Relaxed structures: Fm-3m CaF2(111) on Pm-3m SrTiO3(100)

6 cells of CaF2(111) on 5 of SrTiO3(100), with [10-1] along [010]; the film is strained by +1.7% and −2.1% in the plane and +0.4% along its normal. The learned potential PET-MAD placed the film on the substrate, for up to three pairs of terminations. DFT then relaxed up to 6 Å on each side of the interface, with the rest of the substrate held and the rest of the film rigid, and the same atoms of each slab alone.

The interface (36 Ca, 72 F, 75 O, 25 Sr and 25 Ti atoms), relaxed in r2SCAN+rVV10:
233
Lattice="3.902 0 0 0 19.5099 0 0 0 50.4" pbc="T T F"
O 1.948 1.948 6.685
O 1.948 5.85 6.685
O 1.948 9.752 6.685
O 1.948 13.654 6.685
O 1.948 17.556 6.685
Sr 0.004 0.002 6.893
Sr 0.004 3.904 6.893
Sr 0.004 7.806 6.893
Sr 0.004 11.708 6.893
Sr 0.004 15.61 6.893
O 3.901 1.949 8.631
Ti 1.952 1.952 8.585
O 1.95 3.9 8.63
Ti 1.952 5.854 8.585
O 3.901 5.851 8.631
O 1.95 7.802 8.63
Ti 1.952 9.756 8.585
O 3.901 9.753 8.631
O 1.95 11.704 8.63
Ti 1.952 13.658 8.585
O 3.901 13.655 8.631
O 1.95 15.606 8.63
Ti 1.952 17.56 8.585
O 3.901 17.557 8.631
O 1.95 19.508 8.63
Sr 0.002 0.001 10.639
O 1.95 1.949 10.596
Sr 0.002 3.903 10.639
O 1.95 5.851 10.596
Sr 0.002 7.805 10.639
O 1.95 9.753 10.596
Sr 0.002 11.707 10.639
O 1.95 13.655 10.596
Sr 0.002 15.609 10.639
O 1.95 17.557 10.596
O 1.951 0 12.531
O 0 1.951 12.531
Ti 1.951 1.951 12.531
O 1.951 3.902 12.531
O 0 5.853 12.531
Ti 1.951 5.853 12.531
O 1.951 7.804 12.531
O 0 9.755 12.531
Ti 1.951 9.755 12.531
O 1.951 11.706 12.531
O 0 13.657 12.531
Ti 1.951 13.657 12.531
O 1.951 15.608 12.531
O 0 17.559 12.531
Ti 1.951 17.559 12.531
Sr 0 0 14.482
O 1.951 1.951 14.482
Sr 0 3.902 14.482
O 1.951 5.853 14.482
Sr 0 7.804 14.482
O 1.951 9.755 14.482
Sr 0 11.706 14.482
O 1.951 13.657 14.482
Sr 0 15.608 14.482
O 1.951 17.559 14.482
O 1.951 0 16.433
O 0 1.951 16.433
Ti 1.951 1.951 16.433
O 1.951 3.902 16.433
O 0 5.853 16.433
Ti 1.951 5.853 16.433
O 1.951 7.804 16.433
O 0 9.755 16.433
Ti 1.951 9.755 16.433
O 1.951 11.706 16.433
O 0 13.657 16.433
Ti 1.951 13.657 16.433
O 1.951 15.608 16.433
O 0 17.559 16.433
Ti 1.951 17.559 16.433
Sr 0 0 18.384
O 1.951 1.951 18.384
Sr 0 3.902 18.384
O 1.951 5.853 18.384
Sr 0 7.804 18.384
O 1.951 9.755 18.384
Sr 0 11.706 18.384
O 1.951 13.657 18.384
Sr 0 15.608 18.384
O 1.951 17.559 18.384
Ti 1.938 1.925 20.3
O 3.882 1.958 20.293
Ti 1.937 5.866 20.326
O 1.974 7.783 20.303
Ti 1.94 9.733 20.347
O 0.028 9.751 20.318
Ti 1.958 13.65 20.32
O 3.889 13.67 20.295
O 1.958 15.648 20.27
Ti 1.931 17.538 20.297
O 1.957 19.498 20.274
O 1.958 3.903 20.386
O 0.03 5.84 20.36
O 1.959 11.715 20.383
O 0.016 17.571 20.356
O 1.857 1.785 22.225
O 1.883 13.882 22.219
Sr 3.87 3.86 22.284
O 2.018 9.667 22.276
Sr 0.006 11.675 22.32
Sr 3.896 15.604 22.325
O 2.011 17.587 22.333
Sr 3.854 19.48 22.291
O 2.044 5.923 22.368
Sr 0.032 7.794 22.467
O 1.943 11.804 23.938
O 3.802 1.931 23.973
O 1.968 3.845 24.019
O 3.813 13.723 24.032
Ti 1.748 1.897 24.084
Ti 1.982 13.597 24.091
Ti 1.99 5.719 24.217
Ti 1.928 9.712 24.194
O 0.106 9.822 24.155
Ti 2.02 17.522 24.198
O 2.092 7.868 24.346
O 0.099 17.711 24.314
O 0.171 5.84 24.418
O 2.03 15.722 24.396
O 1.963 0.061 24.455
F 1.461 13.761 26.035
F 2.21 10.515 26.11
F 1.021 1.895 26.188
F 2.398 4.973 26.295
F 2.254 17.723 26.324
Ca 0.388 19.09 26.314
F 0.55 7.896 26.715
Ca 2.52 15.521 26.935
Ca 2.76 2.742 27.231
Ca 0.485 5.806 27.241
Ca 0.814 12.013 27.225
Ca 2.524 8.767 27.382
F 2.788 0.555 27.684
F 0.56 16.203 27.69
F 2.821 12.986 27.922
F 0.726 3.688 28.013
F 2.481 6.673 28.139
F 0.506 10.022 28.102
F 2.566 15.434 29.334
F 0.693 18.694 29.27
F 2.634 2.525 29.484
F 0.771 12.234 29.544
F 0.577 5.728 29.624
F 2.547 8.952 29.631
Ca 2.636 0.246 30.095
Ca 0.648 16.562 30.125
Ca 2.672 13.323 30.278
Ca 0.666 3.536 30.352
Ca 2.551 6.773 30.393
Ca 0.638 10.063 30.373
F 0.673 1.32 30.996
F 0.674 14.421 31.045
F 2.616 17.613 30.971
F 2.59 4.588 31.125
F 0.617 7.878 31.132
F 2.631 11.146 31.104
F 2.61 0.328 32.638
F 0.659 3.579 32.638
F 2.61 6.831 32.638
F 0.659 10.083 32.638
F 2.61 13.334 32.638
F 0.659 16.586 32.638
Ca 0.658 1.396 33.429
Ca 2.609 4.648 33.429
Ca 0.658 7.9 33.429
Ca 2.609 11.151 33.429
Ca 0.658 14.403 33.429
Ca 2.609 17.655 33.429
F 2.61 2.465 34.221
F 0.658 5.717 34.221
F 2.61 8.969 34.221
F 0.658 12.22 34.221
F 2.61 15.472 34.221
F 0.658 18.724 34.221
F 0.659 1.411 35.783
F 2.61 4.663 35.783
F 0.659 7.915 35.783
F 2.61 11.166 35.783
F 0.659 14.418 35.783
F 2.61 17.67 35.783
Ca 2.609 2.48 36.575
Ca 0.658 5.732 36.575
Ca 2.609 8.984 36.575
Ca 0.658 12.235 36.575
Ca 2.609 15.487 36.575
Ca 0.658 18.738 36.575
F 2.61 0.298 37.366
F 0.658 3.549 37.366
F 2.61 6.801 37.366
F 0.658 10.053 37.366
F 2.61 13.304 37.366
F 0.658 16.556 37.366
F 2.61 2.519 38.932
F 0.659 5.77 38.932
F 2.61 9.022 38.932
F 0.659 12.274 38.932
F 2.61 15.525 38.932
F 0.659 18.777 38.932
Ca 2.606 0.341 39.729
Ca 0.655 3.593 39.729
Ca 2.606 6.844 39.729
Ca 0.655 10.096 39.729
Ca 2.606 13.348 39.729
Ca 0.655 16.599 39.729
F 0.659 1.414 40.518
F 2.61 4.666 40.518
F 0.659 7.917 40.518
F 2.61 11.169 40.518
F 0.659 14.421 40.518
F 2.61 17.672 40.518
F 2.616 0.38 42.059
F 0.665 3.631 42.059
F 2.616 6.883 42.059
F 0.665 10.135 42.059
F 2.616 13.386 42.059
F 0.665 16.638 42.059
Ca 0.663 1.45 42.856
Ca 2.614 4.702 42.856
Ca 0.663 7.953 42.856
Ca 2.614 11.205 42.856
Ca 0.663 14.457 42.856
Ca 2.614 17.708 42.856
F 2.616 2.538 43.672
F 0.665 5.789 43.672
F 2.616 9.041 43.672
F 0.665 12.292 43.672
F 2.616 15.544 43.672
F 0.665 18.796 43.672

The strained slab of Fm-3m CaF2(111) alone (36 Ca and 72 F atoms), relaxed in r2SCAN+rVV10:
108
Lattice="3.902 0 0 0 19.5099 0 0 0 30.72" pbc="T T F"
F 0.681 1.353 6.714
F 2.632 4.604 6.714
F 0.681 7.856 6.714
F 2.633 11.108 6.714
F 0.682 14.36 6.714
F 2.632 17.611 6.714
Ca 2.632 2.439 7.517
Ca 0.68 5.69 7.517
Ca 2.632 8.942 7.517
Ca 0.681 12.194 7.516
Ca 2.632 15.445 7.517
Ca 0.681 18.697 7.517
F 2.632 0.259 8.311
F 0.681 3.511 8.311
F 2.632 6.762 8.311
F 0.681 10.014 8.311
F 2.632 13.266 8.311
F 0.681 16.518 8.311
F 2.632 2.474 9.851
F 0.68 5.725 9.851
F 2.632 8.977 9.851
F 0.681 12.229 9.851
F 2.632 15.48 9.851
F 0.681 18.732 9.851
Ca 2.631 0.297 10.645
Ca 0.68 3.548 10.645
Ca 2.631 6.8 10.645
Ca 0.68 10.052 10.645
Ca 2.632 13.303 10.644
Ca 0.68 16.555 10.645
F 0.68 1.372 11.434
F 2.631 4.623 11.434
F 0.68 7.875 11.434
F 2.631 11.127 11.434
F 0.68 14.379 11.434
F 2.631 17.63 11.434
F 2.631 0.336 12.995
F 0.68 3.588 12.995
F 2.631 6.839 12.995
F 0.68 10.091 12.995
F 2.631 13.343 12.995
F 0.68 16.594 12.995
Ca 0.68 1.405 13.787
Ca 2.631 4.657 13.787
Ca 0.68 7.908 13.787
Ca 2.631 11.16 13.787
Ca 0.68 14.412 13.787
Ca 2.631 17.663 13.787
F 2.631 2.474 14.578
F 0.68 5.726 14.578
F 2.631 8.977 14.578
F 0.68 12.229 14.578
F 2.631 15.481 14.578
F 0.68 18.732 14.578
F 0.68 1.42 16.14
F 2.631 4.672 16.14
F 0.68 7.923 16.14
F 2.631 11.175 16.14
F 0.68 14.427 16.14
F 2.631 17.678 16.14
Ca 2.631 2.489 16.932
Ca 0.68 5.74 16.932
Ca 2.631 8.992 16.932
Ca 0.68 12.244 16.932
Ca 2.631 15.495 16.932
Ca 0.68 18.747 16.932
F 2.631 0.306 17.723
F 0.68 3.558 17.723
F 2.631 6.81 17.723
F 0.68 10.061 17.723
F 2.631 13.313 17.723
F 0.68 16.564 17.723
F 2.631 2.527 19.29
F 0.68 5.779 19.29
F 2.631 9.03 19.29
F 0.68 12.282 19.29
F 2.631 15.534 19.29
F 0.68 18.785 19.29
Ca 2.628 0.35 20.086
Ca 0.677 3.601 20.086
Ca 2.628 6.853 20.086
Ca 0.677 10.105 20.086
Ca 2.628 13.356 20.086
Ca 0.677 16.608 20.086
F 0.68 1.423 20.875
F 2.631 4.674 20.875
F 0.68 7.926 20.875
F 2.631 11.178 20.875
F 0.68 14.429 20.875
F 2.631 17.681 20.875
F 2.637 0.388 22.416
F 0.686 3.64 22.416
F 2.637 6.892 22.416
F 0.686 10.143 22.416
F 2.637 13.395 22.416
F 0.686 16.647 22.416
Ca 0.684 1.458 23.213
Ca 2.635 4.71 23.213
Ca 0.684 7.962 23.213
Ca 2.635 11.213 23.213
Ca 0.684 14.465 23.213
Ca 2.635 17.717 23.213
F 2.637 2.546 24.029
F 0.686 5.798 24.029
F 2.637 9.049 24.029
F 0.686 12.301 24.029
F 2.637 15.553 24.029
F 0.686 18.804 24.029

The interface (36 Ca, 72 F, 75 O, 25 Sr and 25 Ti atoms), relaxed in r2SCAN+rVV10:
233
Lattice="3.902 0 0 0 19.5099 0 0 0 50.4" pbc="T T F"
O 1.989 0.034 6.587
O 0.046 1.979 6.593
O 1.989 3.936 6.587
O 0.046 5.881 6.593
O 1.989 7.838 6.587
O 0.046 9.783 6.593
O 1.989 11.74 6.587
O 0.046 13.685 6.593
O 1.989 15.642 6.587
O 0.046 17.587 6.593
Ti 1.89 1.905 6.681
Ti 1.89 5.807 6.681
Ti 1.89 9.709 6.681
Ti 1.89 13.611 6.681
Ti 1.89 17.513 6.681
Sr 3.867 3.886 8.421
Sr 3.867 7.788 8.421
Sr 3.867 11.69 8.421
Sr 3.867 15.592 8.421
Sr 3.867 19.494 8.421
O 1.97 1.957 8.522
O 1.97 5.859 8.522
O 1.97 9.761 8.522
O 1.97 13.663 8.522
O 1.97 17.565 8.522
O 1.979 0 10.473
Ti 1.908 1.948 10.489
O 0.022 1.952 10.472
O 1.979 3.902 10.473
Ti 1.908 5.85 10.489
O 0.022 5.854 10.472
O 1.979 7.804 10.473
O 0.022 9.755 10.472
Ti 1.908 9.752 10.489
O 1.979 11.706 10.473
O 0.022 13.657 10.472
Ti 1.908 13.654 10.489
O 1.979 15.608 10.473
O 0.022 17.559 10.472
Ti 1.908 17.556 10.489
Sr 0 0 12.411
O 1.951 1.951 12.411
Sr 0 3.902 12.411
O 1.951 5.853 12.411
Sr 0 7.804 12.411
O 1.951 9.755 12.411
Sr 0 11.706 12.411
O 1.951 13.657 12.411
Sr 0 15.608 12.411
O 1.951 17.559 12.411
O 1.951 0 14.362
O 0 1.951 14.362
Ti 1.951 1.951 14.362
O 1.951 3.902 14.362
O 0 5.853 14.362
Ti 1.951 5.853 14.362
O 1.951 7.804 14.362
O 0 9.755 14.362
Ti 1.951 9.755 14.362
O 1.951 11.706 14.362
O 0 13.657 14.362
Ti 1.951 13.657 14.362
O 1.951 15.608 14.362
O 0 17.559 14.362
Ti 1.951 17.559 14.362
Sr 0 0 16.313
O 1.951 1.951 16.313
Sr 0 3.902 16.313
O 1.951 5.853 16.313
Sr 0 7.804 16.313
O 1.951 9.755 16.313
Sr 0 11.706 16.313
O 1.951 13.657 16.313
Sr 0 15.608 16.313
O 1.951 17.559 16.313
O 1.951 0 18.264
O 0 1.951 18.264
Ti 1.951 1.951 18.264
O 1.951 3.902 18.264
O 0 5.853 18.264
Ti 1.951 5.853 18.264
O 1.951 7.804 18.264
O 0 9.755 18.264
Ti 1.951 9.755 18.264
O 1.951 11.706 18.264
O 0 13.657 18.264
Ti 1.951 13.657 18.264
O 1.951 15.608 18.264
O 0 17.559 18.264
Ti 1.951 17.559 18.264
Sr 0.002 0.001 20.165
O 1.919 1.946 20.198
Sr 3.899 3.903 20.152
O 1.97 5.85 20.204
Sr 0.003 7.811 20.158
O 1.955 9.743 20.199
Sr 0 11.714 20.17
O 1.926 13.676 20.206
Sr 0.005 15.596 20.179
O 1.991 17.558 20.23
O 1.958 0.015 22.145
O 3.863 1.954 22.136
O 1.947 3.9 22.106
O 1.956 7.78 22.148
O 0.005 9.745 22.143
O 3.873 13.661 22.148
Ti 1.941 1.965 22.187
Ti 1.95 5.848 22.191
O 0.023 5.851 22.156
Ti 1.952 9.748 22.198
O 1.949 11.694 22.161
Ti 1.966 13.654 22.227
O 1.962 15.632 22.226
O 0.055 17.564 22.191
Ti 1.969 17.577 22.226
Sr 3.882 0.053 23.87
Sr 0.046 3.908 23.85
Sr 3.815 7.782 23.877
Sr 0.079 11.662 23.915
Sr 0.005 15.631 23.927
O 1.798 2.003 24.114
O 2.042 5.777 24.137
O 1.968 9.693 24.091
O 1.827 13.629 24.095
O 2.139 17.681 24.182
F 3.024 0.636 26.184
F 0.704 4.114 26.227
F 0.605 16.696 26.203
F 2.949 7.586 26.27
F 0.705 10.811 26.363
F 2.902 13.823 26.59
Ca 2.622 17.958 26.791
Ca 1.017 1.85 26.889
Ca 2.669 5.28 26.883
Ca 0.937 8.585 27.151
Ca 2.729 11.726 27.32
Ca 0.893 14.812 27.333
F 2.801 2.994 27.701
F 0.9 19.103 27.692
F 0.852 6.359 27.766
F 2.818 9.57 27.975
F 2.729 15.996 27.988
F 0.834 12.693 28.1
F 0.866 1.922 29.259
F 2.791 5.215 29.289
F 0.863 8.465 29.445
F 2.809 18.229 29.386
F 2.785 11.7 29.59
F 0.823 14.96 29.568
Ca 2.813 3.01 30.096
Ca 0.855 19.283 30.116
Ca 0.845 6.247 30.16
Ca 2.809 9.507 30.293
Ca 2.792 16.104 30.274
Ca 0.833 12.79 30.35
F 0.854 4.083 30.938
F 2.807 0.883 30.962
F 2.803 7.313 30.996
F 0.85 17.151 31.027
F 0.849 10.574 31.057
F 2.786 13.88 31.061
F 2.802 3.067 32.578
F 0.851 6.318 32.578
F 2.802 9.57 32.578
F 0.851 12.822 32.578
F 2.802 16.073 32.578
F 0.851 19.325 32.578
Ca 2.802 0.884 33.37
Ca 0.851 4.135 33.37
Ca 2.802 7.387 33.37
Ca 0.851 10.639 33.37
Ca 2.802 13.89 33.37
Ca 0.851 17.142 33.37
F 0.851 1.953 34.161
F 2.802 5.205 34.161
F 0.851 8.456 34.161
F 2.802 11.708 34.161
F 0.851 14.96 34.161
F 2.802 18.211 34.161
F 2.802 0.899 35.724
F 0.851 4.151 35.724
F 2.802 7.402 35.724
F 0.851 10.654 35.724
F 2.802 13.906 35.724
F 0.851 17.157 35.724
Ca 0.851 1.968 36.516
Ca 2.802 5.219 36.516
Ca 0.851 8.471 36.516
Ca 2.802 11.723 36.516
Ca 0.851 14.974 36.516
Ca 2.802 18.226 36.516
F 2.802 3.037 37.307
F 0.851 6.288 37.307
F 2.802 9.54 37.307
F 0.851 12.792 37.307
F 2.802 16.043 37.307
F 0.851 19.295 37.307
F 0.852 2.006 38.873
F 2.803 5.258 38.873
F 0.852 8.509 38.873
F 2.803 11.761 38.873
F 0.852 15.013 38.873
F 2.803 18.264 38.873
Ca 2.799 3.08 39.67
Ca 0.848 6.332 39.67
Ca 2.799 9.584 39.67
Ca 0.848 12.835 39.67
Ca 2.799 16.087 39.67
Ca 0.848 19.339 39.67
F 2.803 0.902 40.459
F 0.852 4.153 40.459
F 2.803 7.405 40.459
F 0.852 10.656 40.459
F 2.803 13.908 40.459
F 0.852 17.16 40.459
F 2.808 3.119 42
F 0.857 6.37 42
F 2.808 9.622 42
F 0.857 12.874 42
F 2.808 16.125 42
F 0.857 19.377 42
Ca 2.806 0.937 42.797
Ca 0.856 4.189 42.797
Ca 2.806 7.441 42.797
Ca 0.856 10.692 42.797
Ca 2.806 13.944 42.797
Ca 0.856 17.196 42.797
F 0.858 2.025 43.613
F 2.809 5.277 43.613
F 0.858 8.528 43.613
F 2.809 11.78 43.613
F 0.858 15.031 43.613
F 2.809 18.283 43.613
